Relaxed structures: C2/c CaAl4O7(110) on R-3m KPrO2(10-14)

2 cells of CaAl4O7(110) on 3 of KPrO2(10-14), with [1-12] along [3-2-1-1]; the film is strained by +0.6% and −1.0% in the plane and +0.4% along its normal. The learned potential PET-MAD placed the film on the substrate, for up to three pairs of terminations. DFT then relaxed up to 6 Å on each side of the interface, with the rest of the substrate held and the rest of the film rigid, and the same atoms of each slab alone.

The interface (48 Al, 12 Ca, 21 K, 126 O and 21 Pr atoms), relaxed in r2SCAN+rVV10:
228
Lattice="3.6471 7.5 0 -7.2941 7.5 0 0 0 51.84" pbc="T T F"
K -3.642 4.317 6.552
K 0.005 4.317 6.552
K -3.642 11.817 6.552
Pr -0.003 0.465 6.73
O -5.473 6.493 6.664
O -1.826 6.493 6.664
O 1.821 6.493 6.664
Pr -3.65 7.965 6.73
Pr -0.003 7.965 6.73
O -1.825 2.133 6.918
O -5.472 9.633 6.918
O -1.825 9.633 6.918
O 0.001 0.746 9.08
O -3.646 8.246 9.08
O 0.001 8.246 9.08
Pr -1.827 2.377 9.287
K -5.468 6.088 9.343
K -1.821 6.088 9.343
K 1.826 6.088 9.343
Pr -5.474 9.877 9.287
Pr -1.827 9.877 9.287
O -3.647 3.954 9.53
O 0 3.954 9.53
O -3.647 11.454 9.53
O -1.824 2.56 11.782
O -5.471 10.06 11.782
O -1.823 10.06 11.782
K 0 0.406 11.972
Pr -3.647 4.156 11.972
Pr 0 4.156 11.972
K -3.647 7.906 11.972
K 0 7.906 11.972
Pr -3.647 11.656 11.972
O -5.471 5.753 12.161
O -1.823 5.753 12.161
O 1.824 5.753 12.161
O -3.647 4.333 14.396
O 0 4.333 14.396
O -3.647 11.833 14.396
K -1.823 2.18 14.585
Pr -5.471 5.93 14.585
Pr -1.823 5.93 14.585
Pr 1.824 5.93 14.585
K -5.471 9.68 14.585
K -1.823 9.68 14.585
O 0 0.026 14.774
O -3.647 7.526 14.774
O 0 7.526 14.774
O -5.471 6.107 17.009
O -1.823 6.107 17.009
O 1.824 6.107 17.009
Pr 0 0.203 17.198
K -3.647 3.953 17.198
K 0 3.953 17.198
Pr -3.647 7.703 17.198
Pr 0 7.703 17.198
K -3.647 11.453 17.198
O -5.471 9.3 17.388
O -1.823 9.3 17.388
O 1.824 9.3 17.388
O -3.639 7.889 19.63
O -0.033 7.899 19.574
O 0.004 0.341 19.65
K -1.803 5.626 19.724
Pr -1.803 1.953 19.795
Pr -1.862 9.537 19.79
K 1.78 5.675 19.891
K -5.464 5.755 19.921
Pr -5.476 9.47 19.927
O -0.014 11.078 20.057
O 0.016 3.5 20.17
O -3.689 11.125 20.175
K -0.192 7.388 22.112
O 1.731 9.435 22.137
O -1.801 5.107 22.218
O -1.853 9.687 22.17
K -3.329 7.442 22.317
O -5.437 9.648 22.36
Pr 0.105 11.128 22.398
K 3.459 7.455 22.567
Pr -0.189 3.543 22.688
Pr -3.639 11.102 22.699
O -1.556 12.786 22.925
O 1.538 5.326 23.103
Al -4.925 5.995 24.499
Al 0.931 6.031 24.593
O -0.575 6.937 24.556
O -6.229 7.091 24.722
O -1.558 3.09 24.863
O -3.568 7.078 24.885
O -3.515 10.568 24.992
O 1.951 7.269 25.286
Al -1.967 6.946 25.61
Ca -4.928 8.918 25.623
Ca 0.562 8.987 25.604
O 0.616 4.734 25.789
O -1.276 12.241 25.782
Al -3.777 14.504 25.961
Al -1.01 4.032 26.212
Al -2.859 11.489 26.293
O -2.152 5.39 26.507
O -1.508 8.306 26.619
O -3.96 12.863 26.65
O -6.771 8.262 26.932
Al -3.714 4.703 27.106
Al 1.739 4.67 27.177
O -5.142 10.499 27.435
O 0.345 10.519 27.378
O -0.598 3.408 27.822
O -2.41 10.844 27.861
Al -1.939 9.176 28.038
Al -0.089 1.776 28.152
O -4.239 5.599 28.492
O 1.206 5.63 28.512
O -3.521 8.47 28.574
O 1.969 8.519 28.599
Al -4.653 9.801 28.946
Al 0.8 9.829 28.917
Al -3.582 6.9 29.427
Al 1.89 6.93 29.43
O -0.768 9.073 29.392
O -6.248 9.172 29.52
Ca -0.535 4.764 29.833
Ca -2.359 12.264 29.833
O -1.961 6.624 30.022
O -3.785 14.124 30.022
O -2.289 3.278 30.241
O -4.112 10.778 30.241
Al -6.316 7.819 30.674
Al -0.846 7.819 30.674
O -4.696 7.172 30.775
O 0.775 7.172 30.775
O 0.884 4.359 31.675
O -0.939 11.859 31.675
Al -2.966 3.712 31.776
Al -4.789 11.211 31.776
O 0.301 0.753 32.209
O -1.523 8.253 32.209
O -1.85 4.907 32.428
O -3.674 12.407 32.428
Ca -3.276 6.767 32.617
Ca 2.195 6.767 32.617
Al -0.232 4.607 33.014
O -4.897 9.94 33.033
O 0.573 9.94 33.033
Al -2.056 12.107 33.014
Al 0.82 1.721 33.538
Al -1.004 9.221 33.538
O -0.345 3.032 33.85
O -5.013 5.911 33.918
O 0.457 5.911 33.918
O -2.169 10.532 33.85
Al -1.916 2.327 34.386
Al -3.74 9.827 34.386
O -3.262 8.156 34.595
O 2.208 8.156 34.595
O -6.002 8.508 35.067
O -0.531 8.508 35.067
Al -5.525 6.837 35.277
Al -0.054 6.837 35.277
O -2.428 3.253 35.745
O -4.251 10.753 35.745
O -1.626 6.132 35.812
O -3.449 13.632 35.812
Al -2.79 7.443 36.124
Al 2.68 7.443 36.124
Al -1.738 4.557 36.648
O -4.367 6.724 36.629
O 1.103 6.724 36.629
Al -3.562 12.057 36.648
Ca -5.988 9.897 37.045
Ca -0.518 9.897 37.045
O -0.12 4.257 37.234
O -1.944 11.757 37.234
O -0.448 0.911 37.453
O -2.271 8.411 37.453
Al -4.475 5.453 37.887
Al 0.995 5.453 37.887
O -2.855 4.805 37.988
O -4.678 12.305 37.988
O -4.569 9.492 38.887
O 0.902 9.492 38.887
Al -1.125 1.345 38.988
Al -2.948 8.845 38.988
O -5.152 5.886 39.422
O 0.318 5.886 39.422
O -0.009 2.541 39.641
O -1.833 10.04 39.641
Ca -1.435 4.4 39.83
Ca -3.259 11.9 39.83
O -3.046 7.571 40.244
O 2.425 7.571 40.244
Al -5.689 9.725 40.228
Al -0.218 9.725 40.228
Al -4.63 6.85 40.748
Al 0.84 6.85 40.748
O -3.17 3.516 41.148
O -5.794 8.158 41.072
O -0.324 8.158 41.072
O -4.993 11.016 41.148
Al -1.896 7.432 41.615
Al 3.574 7.432 41.615
O -1.355 5.767 41.791
O -3.179 13.267 41.791
O -4.078 6.137 42.249
O 1.392 6.137 42.249
Al -3.689 4.46 42.481
Al 1.781 4.46 42.481
O -0.567 0.886 42.968
O -2.39 8.386 42.968
O 0.254 3.752 43.142
O -1.569 11.252 43.142
Al -0.863 5.179 43.392
Al -2.687 12.679 43.392
O -2.495 4.396 43.84
O -4.318 11.896 43.84
Al 0.162 2.122 43.944
Al -1.662 9.622 43.944
Ca -4.121 7.401 44.29
Ca 1.35 7.401 44.29
O -5.505 9.341 44.498
O -0.035 9.341 44.498
O -5.859 6.234 44.61
O -0.388 6.234 44.61
Al -2.449 2.952 44.765
Al -4.272 10.452 44.765
O -1.008 2.252 45.244
O -2.832 9.752 45.244

The strained slab of C2/c CaAl4O7(110) alone (48 Al, 12 Ca and 84 O atoms), relaxed in r2SCAN+rVV10:
144
Lattice="3.6471 7.5 0 -7.2941 7.5 0 0 0 34.56" pbc="T T F"
O -6.466 6.926 6.869
O -0.995 6.926 6.868
Al -5.023 6.242 7.351
Al 0.447 6.242 7.351
O -1.657 3.007 7.487
O -3.48 10.507 7.487
O -3.788 7.351 7.605
O 1.682 7.351 7.605
Ca -5.154 9.283 7.841
Ca 0.317 9.283 7.841
Al -2.163 7.066 8.167
Al 3.308 7.066 8.167
O 0.488 4.797 8.27
O -1.336 12.297 8.271
Al -1.146 4.021 8.722
Al -2.969 11.521 8.722
O -2.261 5.446 8.984
O -4.085 12.945 8.984
O 0.38 0.809 9.142
O -1.444 8.309 9.142
Al -3.792 4.727 9.63
Al 1.679 4.727 9.63
O -5.213 10.555 9.864
O 0.257 10.555 9.864
O -0.644 3.425 10.312
O -2.467 10.925 10.312
Al -0.126 1.756 10.496
Al -1.949 9.256 10.496
O -4.319 5.676 10.959
O 1.151 5.676 10.959
O -3.52 8.532 11.038
O 1.951 8.532 11.038
Al -4.686 9.836 11.369
Al 0.784 9.836 11.369
Al -3.621 6.964 11.883
Al 1.849 6.964 11.883
O -6.269 9.12 11.866
O -0.799 9.12 11.866
Ca -0.58 4.791 12.281
Ca -2.404 12.291 12.281
O -2.006 6.651 12.47
O -3.83 14.151 12.47
O -2.334 3.305 12.689
O -4.157 10.805 12.689
Al -6.362 7.846 13.123
Al -0.891 7.847 13.123
O -4.741 7.199 13.223
O 0.73 7.199 13.223
O 0.839 4.386 14.123
O -0.984 11.886 14.123
Al -3.011 3.739 14.224
Al -4.834 11.239 14.224
O 0.256 0.78 14.657
O -1.568 8.28 14.657
O -1.895 4.934 14.877
O -3.719 12.434 14.877
Ca -3.321 6.794 15.066
Ca 2.149 6.794 15.066
Al -0.277 4.634 15.462
O -4.943 9.967 15.482
O 0.528 9.967 15.482
Al -2.101 12.134 15.462
Al 0.775 1.748 15.987
Al -1.049 9.248 15.987
O -0.39 3.059 16.299
O -2.214 10.559 16.299
O -5.059 5.938 16.366
O 0.412 5.938 16.366
Al -1.962 2.354 16.834
Al -3.785 9.854 16.834
O -3.307 8.183 17.044
O 2.163 8.183 17.044
O -6.047 8.535 17.516
O -0.576 8.535 17.516
Al -5.57 6.864 17.725
Al -0.099 6.864 17.725
O -2.473 3.28 18.193
O -4.296 10.78 18.193
O -1.671 6.159 18.26
O -3.494 13.659 18.26
Al -2.835 7.47 18.572
Al 2.635 7.47 18.572
Al -1.783 4.585 19.096
O -4.412 6.751 19.077
O 1.058 6.751 19.077
Al -3.607 12.085 19.096
Ca -6.033 9.924 19.494
Ca -0.563 9.924 19.494
O -0.165 4.284 19.683
O -1.989 11.784 19.683
O -0.493 0.938 19.902
O -2.316 8.438 19.902
Al -4.52 5.48 20.335
Al 0.95 5.48 20.335
O -2.9 4.832 20.436
O -4.723 12.332 20.436
O -4.614 9.519 21.336
O 0.857 9.519 21.336
Al -1.17 1.372 21.437
Al -2.993 8.872 21.437
O -5.197 5.913 21.87
O 0.273 5.913 21.87
O -0.054 2.568 22.089
O -1.878 10.068 22.089
Ca -1.48 4.427 22.278
Ca -3.304 11.927 22.278
O -3.091 7.598 22.692
O 2.38 7.598 22.692
Al -5.734 9.752 22.677
Al -0.263 9.752 22.677
Al -4.675 6.877 23.197
Al 0.795 6.877 23.197
O -5.839 8.185 23.52
O -0.369 8.185 23.52
O -3.215 3.543 23.597
O -5.038 11.043 23.597
Al -1.942 7.459 24.064
Al 3.529 7.459 24.064
O -1.4 5.794 24.239
O -3.224 13.294 24.239
O -4.123 6.164 24.697
O 1.347 6.164 24.697
Al -3.735 4.487 24.929
Al 1.736 4.487 24.929
O -0.612 0.913 25.416
O -2.436 8.413 25.416
O 0.209 3.779 25.59
O -1.614 11.279 25.59
Al -0.908 5.206 25.84
Al -2.732 12.706 25.84
O -2.54 4.424 26.288
O -4.363 11.924 26.288
Al 0.117 2.149 26.392
Al -1.707 9.649 26.392
Ca -4.166 7.428 26.738
Ca 1.305 7.428 26.738
O -5.55 9.368 26.947
O -0.08 9.368 26.947
O -5.904 6.261 27.058
O -0.434 6.261 27.058
Al -2.494 2.979 27.213
Al -4.317 10.479 27.213
O -1.054 2.279 27.693
O -2.877 9.779 27.693
